Relaxed surfaces of Ba4Ni2O7 (C2/m)

Miller indices refer to the conventional cell with roughly a = 13.8 Å, b = 3.9 Å, c = 8.2 Å, beta = 107.2°. A slab's termination, or an adsorbate's site, needn't be the most stable one. Unless it was free, the lattice is the bulk crystal's, which may come from another functional.

A (100) slab (8 Ba, 4 Ni and 14 O atoms, net moment 4 μB), relaxed in r2SCAN:
26
Lattice="3.9087 0 0 0 8.0686 0 0 0 26.1773" pbc="T T F"
O 0 8.065 7.914
Ba 1.954 1.906 7.993
Ba 1.954 6.157 7.998
O 0 4.04 8.054
O 0 2.141 9.814
Ni 0 4.035 9.842
O 0 5.928 9.837
Ni 0 8.065 9.849
O 1.954 8.06 9.825
Ba 1.954 1.944 11.679
O 0 4.032 11.657
Ba 1.954 6.132 11.701
O 0 8.066 11.796
O 1.954 2.022 14.381
Ba 0 0.075 14.498
Ba 0 3.956 14.476
O 1.954 6.055 14.52
Ni 1.954 2.023 16.328
O 1.954 4.16 16.34
Ni 1.954 6.053 16.336
O 0 2.028 16.352
O 1.954 7.947 16.363
O 1.954 6.048 18.124
Ba 0 0.113 18.184
Ba 0 3.931 18.179
O 1.954 2.023 18.264
